Relaxed structures: I41/a SrZnF4(001) on Pm-3m Sr3BiN(100)

2 cells of SrZnF4(001) on 2 of Sr3BiN(100), with [100] along [001]; the film is strained by −4.0% and −4.0% in the plane and +4.5% along its normal. The learned potential PET-MAD placed the film on the substrate, for up to three pairs of terminations. DFT then relaxed up to 6 Å on each side of the interface, with the rest of the substrate held and the rest of the film rigid, and the same atoms of each slab alone.

The interface (10 Bi, 56 F, 10 N, 44 Sr and 14 Zn atoms), relaxed in r2SCAN+rVV10:
134
Lattice="0 5.2091 0 -10.4183 0 0 0 0 61.44" pbc="T T F"
Sr -3.163 0.001 6.644
N -2.515 2.593 6.733
Sr -0.294 2.605 6.763
Bi -10.411 5.207 9.089
Sr -2.956 2.603 9.17
Sr -7.599 2.603 9.254
Bi -5.247 5.207 9.415
N -7.813 2.603 11.709
Sr -0.031 2.604 11.675
Sr -7.842 0 11.782
Sr -2.582 0 11.774
N -2.599 2.602 11.844
Sr -5.191 2.604 11.905
Bi -5.209 0 14.393
Bi 0 0 14.393
Sr -7.814 2.605 14.393
Sr -2.605 2.605 14.393
Sr -7.814 0 16.997
Sr -2.605 0 16.997
N -7.814 2.605 16.997
Sr -5.209 2.605 16.997
N -2.605 2.605 16.997
Sr 0 2.605 16.997
Bi -5.209 0 19.602
Bi 0 0 19.602
Sr -7.814 2.605 19.602
Sr -2.605 2.605 19.602
Sr -7.814 0 22.206
Sr -2.605 0 22.206
N -7.814 2.605 22.206
Sr -5.209 2.605 22.206
N -2.605 2.605 22.206
Sr 0 2.605 22.206
Bi -5.209 0 24.811
Bi 0 0 24.811
Sr -7.814 2.605 24.811
Sr -2.605 2.605 24.811
Sr -10.412 2.605 27.32
Sr -2.639 0.003 27.423
N -7.833 2.604 27.446
Sr -7.801 5.207 27.429
Sr -5.24 2.61 27.529
N -2.601 2.607 27.503
Sr -2.406 2.607 29.941
Bi -0.024 5.205 29.857
Bi -5.236 0.027 30.002
Sr -8.079 2.584 30.003
Sr -8.065 5.182 32.447
Sr -5.362 2.701 32.604
N -7.774 2.555 32.719
F -5.851 4.902 33.517
Zn -8.437 2.591 34.436
F -4.561 1.97 34.745
F -2.453 4.091 34.688
F -8.615 0.251 34.849
Sr -0.538 0.025 35.517
F -9.993 2.91 35.586
Sr -6.174 0.341 35.704
Zn -3.342 2.917 35.893
F -7.163 2.521 36.211
F -2.012 1.702 36.537
F -4.606 4.002 36.901
F -4.563 1.33 37.452
F -2.024 4.36 37.486
F -10.004 0.681 37.66
F -7.084 4.93 37.853
Zn -3.513 0.022 38.42
Sr -0.896 2.548 38.541
Sr -6.127 2.767 38.514
Zn -8.655 0.075 38.861
F -2.639 1.316 39.598
F -9.585 3.849 39.621
F -4.365 4.01 39.643
F -7.832 1.52 39.726
F -5.238 1.387 40.506
F -0.029 1.387 40.506
F -6.997 3.966 40.505
F -1.787 3.966 40.505
Zn -6.115 0.071 41.562
Zn -0.906 0.071 41.562
Sr -8.72 2.675 41.604
Sr -3.511 2.675 41.604
F -7.431 0.904 42.653
F -2.222 0.904 42.653
F -10.017 4.44 42.657
F -4.808 4.44 42.657
F -10.018 1.835 43.546
F -4.809 1.835 43.546
F -7.432 3.509 43.551
F -2.223 3.509 43.551
Sr -8.722 0.072 44.6
Sr -3.512 0.072 44.6
Zn -6.116 2.675 44.642
Zn -0.907 2.675 44.642
F -6.997 1.361 45.7
F -1.788 1.361 45.7
F -5.238 3.992 45.697
F -0.029 3.992 45.697
F -9.601 1.361 46.54
F -4.392 1.361 46.54
F -7.842 3.992 46.541
F -2.633 3.992 46.541
Sr -6.116 0.071 47.639
Sr -0.907 0.071 47.639
Zn -8.72 2.676 47.597
Zn -3.511 2.676 47.597
F -7.413 1.836 48.692
F -2.204 1.836 48.692
F -10.036 3.509 48.688
F -4.826 3.509 48.688
F -10.055 0.904 49.599
F -4.846 0.904 49.599
F -7.4 4.44 49.589
F -2.191 4.44 49.589
Sr -6.119 2.677 50.649
Sr -0.91 2.677 50.649
Zn -8.72 0.072 50.667
Zn -3.511 0.072 50.667
F -7.875 1.414 51.706
F -2.666 1.414 51.706
F -9.58 3.95 51.712
F -4.37 3.95 51.712
F -5.242 1.399 52.629
F -0.033 1.399 52.629
F -7.007 3.973 52.609
F -1.798 3.973 52.609
Zn -6.126 0.077 53.697
Zn -0.917 0.077 53.697
Sr -8.725 2.686 53.666
Sr -3.516 2.686 53.666
F -7.38 1.057 54.694
F -2.171 1.057 54.694
F -10.1 4.286 54.698
F -4.891 4.286 54.698

The strained slab of I41/a SrZnF4(001) alone (56 F, 14 Sr and 14 Zn atoms), relaxed in r2SCAN+rVV10:
84
Lattice="0 5.2091 0 -10.4183 0 0 0 0 33.6" pbc="T T F"
F -2.401 3.553 6.75
F -7.413 3.198 6.809
F -4.474 1.085 6.9
F -9.187 0.763 7.126
Sr -6.462 0.031 7.697
Sr -1.039 0.02 7.769
Zn -3.634 2.562 7.77
Zn -8.713 2.496 7.959
F -0.001 3.142 8.44
F -5.117 3.416 8.61
F -2.505 1.54 8.998
F -7.728 1.445 9.281
F -7.818 4.057 9.484
F -2.433 4.19 9.551
F -5.17 0.698 9.774
F -10.367 0.612 9.854
Zn -3.558 0.115 10.629
Zn -8.711 0.101 10.72
Sr -0.968 2.662 10.739
Sr -6.152 2.687 10.762
F -9.539 3.88 11.739
F -2.666 1.32 11.807
F -4.341 3.94 11.75
F -7.816 1.274 11.919
F -5.235 1.386 12.658
F -0.026 1.386 12.658
F -6.994 3.964 12.657
F -1.785 3.964 12.657
Zn -6.113 0.07 13.714
Zn -0.904 0.07 13.714
Sr -8.718 2.674 13.757
Sr -3.509 2.674 13.757
F -7.429 0.903 14.806
F -2.22 0.903 14.806
F -10.015 4.439 14.809
F -4.806 4.439 14.809
F -10.016 1.833 15.699
F -4.807 1.833 15.699
F -7.429 3.507 15.703
F -2.22 3.507 15.703
Sr -8.719 0.071 16.752
Sr -3.51 0.071 16.752
Zn -6.114 2.674 16.794
Zn -0.905 2.674 16.794
F -5.236 3.99 17.849
F -0.026 3.99 17.849
F -6.995 1.359 17.852
F -1.786 1.359 17.852
F -9.599 1.36 18.692
F -4.39 1.36 18.692
F -7.84 3.991 18.693
F -2.631 3.991 18.693
Zn -8.718 2.674 19.749
Zn -3.509 2.674 19.749
Sr -6.114 0.069 19.792
Sr -0.904 0.069 19.792
F -7.41 1.834 20.844
F -2.201 1.834 20.844
F -10.033 3.507 20.841
F -4.824 3.507 20.841
F -7.398 4.439 21.742
F -2.188 4.439 21.742
F -10.053 0.902 21.751
F -4.843 0.902 21.751
Zn -8.718 0.07 22.819
Zn -3.509 0.07 22.819
Sr -6.117 2.676 22.801
Sr -0.908 2.676 22.801
F -7.873 1.413 23.858
F -2.664 1.413 23.858
F -9.577 3.949 23.864
F -4.368 3.949 23.864
F -5.239 1.398 24.781
F -0.03 1.398 24.781
F -7.004 3.972 24.761
F -1.795 3.972 24.761
Zn -6.124 0.075 25.849
Zn -0.915 0.075 25.849
Sr -8.723 2.684 25.818
Sr -3.514 2.684 25.818
F -7.378 1.056 26.847
F -2.169 1.056 26.847
F -10.098 4.285 26.85
F -4.888 4.285 26.85
